Relaxed structures from a DFT study of BH adsorbed on Ru(10-11)

They can include metastable forms and reference structures, such as a clean host or a free molecule. Learned potentials proposed many of the starting structures, and made any amorphous part.

A slab (BHRu56), relaxed in rev-vdW-DF2 with the first 28 atoms held:
58
Lattice="9.7555 0 0 -4.8777 9.4871 0 0 0 22.5" pbc="T T F"
Ru 3.493 0 6
Ru 8.371 1.355 6
Ru 3.493 2.711 6
Ru -1.385 4.066 6
Ru 3.493 5.421 6
Ru -1.385 6.777 6
Ru 3.493 8.132 6
Ru 0.866 0 6.343
Ru 5.743 1.355 6.343
Ru 0.866 2.711 6.343
Ru 5.744 4.066 6.343
Ru 0.866 5.421 6.343
Ru 5.744 6.777 6.343
Ru 0.866 8.132 6.343
Ru 7.241 0 8.058
Ru 2.363 1.355 8.058
Ru 7.241 2.711 8.058
Ru 2.363 4.066 8.058
Ru -2.515 5.421 8.058
Ru 2.363 6.777 8.058
Ru -2.515 8.132 8.058
Ru 4.614 0 8.401
Ru -0.264 1.355 8.401
Ru 4.614 2.711 8.401
Ru -0.264 4.066 8.401
Ru 4.614 5.421 8.401
Ru -0.264 6.777 8.401
Ru 4.614 8.132 8.401
Ru 6.103 1.358 10.129
Ru 1.227 2.719 10.147
Ru 6.11 6.777 10.13
Ru 1.223 8.144 10.139
Ru 1.237 0.003 10.153
Ru 6.095 4.069 10.151
Ru 1.215 5.43 10.156
Ru 8.351 0.007 10.494
Ru 3.478 1.365 10.478
Ru 8.35 2.709 10.493
Ru 3.47 4.085 10.478
Ru -1.405 5.414 10.48
Ru 3.474 6.791 10.492
Ru -1.403 8.135 10.474
Ru 5.004 0.004 12.139
Ru 4.989 2.718 12.139
Ru 0.134 4.083 12.14
Ru 5.007 5.421 12.136
Ru 0.103 6.786 12.138
Ru 0.182 1.389 12.202
Ru 5.059 8.116 12.192
Ru 2.396 0.005 12.433
Ru 2.37 2.739 12.436
Ru 7.208 4.082 12.427
Ru 2.336 5.429 12.425
Ru -2.53 6.771 12.43
Ru 7.178 1.423 12.499
Ru 2.317 8.074 12.476
B 3.735 9.464 13.097
H 8.702 1.224 13.697

A slab (BHRu56), relaxed in rev-vdW-DF2 with the first 28 atoms held:
58
Lattice="9.7555 0 0 -4.8777 9.4871 0 0 0 22.5" pbc="T T F"
Ru 3.493 0 6
Ru 8.371 1.355 6
Ru 3.493 2.711 6
Ru -1.385 4.066 6
Ru 3.493 5.421 6
Ru -1.385 6.777 6
Ru 3.493 8.132 6
Ru 0.866 0 6.343
Ru 5.743 1.355 6.343
Ru 0.866 2.711 6.343
Ru 5.744 4.066 6.343
Ru 0.866 5.421 6.343
Ru 5.744 6.777 6.343
Ru 0.866 8.132 6.343
Ru 7.241 0 8.058
Ru 2.363 1.355 8.058
Ru 7.241 2.711 8.058
Ru 2.363 4.066 8.058
Ru -2.515 5.421 8.058
Ru 2.363 6.777 8.058
Ru -2.515 8.132 8.058
Ru 4.614 0 8.401
Ru -0.264 1.355 8.401
Ru 4.614 2.711 8.401
Ru -0.264 4.066 8.401
Ru 4.614 5.421 8.401
Ru -0.264 6.777 8.401
Ru 4.614 8.132 8.401
Ru 1.232 0.001 10.132
Ru 6.099 1.361 10.139
Ru 6.097 4.067 10.134
Ru 1.233 2.714 10.153
Ru 1.221 5.427 10.154
Ru 6.089 6.78 10.15
Ru 1.216 8.142 10.157
Ru 8.348 0.01 10.491
Ru 3.473 1.359 10.478
Ru 8.348 2.715 10.484
Ru 3.468 4.073 10.479
Ru -1.403 5.418 10.491
Ru 3.465 6.789 10.483
Ru -1.407 8.121 10.48
Ru 4.989 0.011 12.142
Ru 5.002 2.711 12.14
Ru 4.977 5.431 12.14
Ru 0.132 6.798 12.144
Ru 5.007 8.129 12.135
Ru 0.17 1.32 12.174
Ru 0.157 4.086 12.214
Ru 2.401 2.707 12.432
Ru 7.167 4.122 12.444
Ru 2.37 5.45 12.443
Ru -2.546 6.777 12.422
Ru 2.336 8.144 12.428
Ru -2.532 9.477 12.428
Ru 7.208 1.319 12.485
B -1.121 2.733 13.138
H -0.288 3.53 13.874

A slab (BHRu56), relaxed in rev-vdW-DF2 with the first 28 atoms held:
58
Lattice="9.7555 0 0 -4.8777 9.4871 0 0 0 22.5" pbc="T T F"
Ru 3.493 0 6
Ru 8.371 1.355 6
Ru 3.493 2.711 6
Ru -1.385 4.066 6
Ru 3.493 5.421 6
Ru -1.385 6.777 6
Ru 3.493 8.132 6
Ru 0.866 0 6.343
Ru 5.743 1.355 6.343
Ru 0.866 2.711 6.343
Ru 5.744 4.066 6.343
Ru 0.866 5.421 6.343
Ru 5.744 6.777 6.343
Ru 0.866 8.132 6.343
Ru 7.241 0 8.058
Ru 2.363 1.355 8.058
Ru 7.241 2.711 8.058
Ru 2.363 4.066 8.058
Ru -2.515 5.421 8.058
Ru 2.363 6.777 8.058
Ru -2.515 8.132 8.058
Ru 4.614 0 8.401
Ru -0.264 1.355 8.401
Ru 4.614 2.711 8.401
Ru -0.264 4.066 8.401
Ru 4.614 5.421 8.401
Ru -0.264 6.777 8.401
Ru 4.614 8.132 8.401
Ru 1.232 0.001 10.131
Ru 6.104 1.367 10.145
Ru 6.102 4.07 10.141
Ru 1.23 5.435 10.132
Ru 1.232 2.717 10.163
Ru 6.095 6.781 10.156
Ru 1.218 8.144 10.154
Ru 8.357 0.014 10.497
Ru 3.475 1.358 10.48
Ru -1.397 2.716 10.484
Ru 3.475 4.075 10.48
Ru -1.402 5.414 10.499
Ru 3.473 6.797 10.482
Ru -1.404 8.123 10.484
Ru 4.989 0.007 12.141
Ru 5.011 2.717 12.138
Ru 4.987 5.427 12.144
Ru 0.127 6.787 12.141
Ru 5.006 8.134 12.144
Ru 0.15 1.375 12.192
Ru 0.15 4.058 12.194
Ru 2.33 0.009 12.423
Ru 2.385 2.719 12.433
Ru 2.327 5.427 12.423
Ru -2.544 6.784 12.426
Ru 2.334 8.134 12.425
Ru 7.213 1.327 12.456
Ru 7.21 4.105 12.454
B -1.141 2.716 13.379
H -1.139 2.7 14.6

A slab (BHRu56), relaxed in rev-vdW-DF2 with the first 28 atoms held:
58
Lattice="9.7555 0 0 -4.8777 9.4871 0 0 0 22.5" pbc="T T F"
Ru 3.493 0 6
Ru 8.371 1.355 6
Ru 3.493 2.711 6
Ru -1.385 4.066 6
Ru 3.493 5.421 6
Ru -1.385 6.777 6
Ru 3.493 8.132 6
Ru 0.866 0 6.343
Ru 5.743 1.355 6.343
Ru 0.866 2.711 6.343
Ru 5.744 4.066 6.343
Ru 0.866 5.421 6.343
Ru 5.744 6.777 6.343
Ru 0.866 8.132 6.343
Ru 7.241 0 8.058
Ru 2.363 1.355 8.058
Ru 7.241 2.711 8.058
Ru 2.363 4.066 8.058
Ru -2.515 5.421 8.058
Ru 2.363 6.777 8.058
Ru -2.515 8.132 8.058
Ru 4.614 0 8.401
Ru -0.264 1.355 8.401
Ru 4.614 2.711 8.401
Ru -0.264 4.066 8.401
Ru 4.614 5.421 8.401
Ru -0.264 6.777 8.401
Ru 4.614 8.132 8.401
Ru 1.223 0.002 10.142
Ru 6.11 1.366 10.134
Ru 1.234 5.423 10.131
Ru 6.102 6.785 10.141
Ru 1.214 2.716 10.152
Ru 6.093 4.073 10.151
Ru 1.232 8.137 10.159
Ru 8.358 0.007 10.478
Ru 3.475 1.351 10.491
Ru 8.349 2.731 10.476
Ru 3.472 4.056 10.478
Ru -1.401 5.432 10.487
Ru 3.482 6.78 10.477
Ru -1.407 8.135 10.496
Ru 0.098 1.366 12.139
Ru 5.002 2.716 12.137
Ru 0.127 4.074 12.137
Ru 4.98 5.421 12.138
Ru 4.988 8.138 12.142
Ru 5.067 0.019 12.198
Ru 0.19 6.765 12.196
Ru 7.232 1.379 12.433
Ru 2.33 2.722 12.419
Ru 7.209 4.061 12.421
Ru 2.357 5.41 12.432
Ru 2.387 8.136 12.438
Ru 2.328 0.092 12.493
Ru -2.546 6.694 12.498
B -1.126 8.134 13.095
H -2.356 8.124 13.768
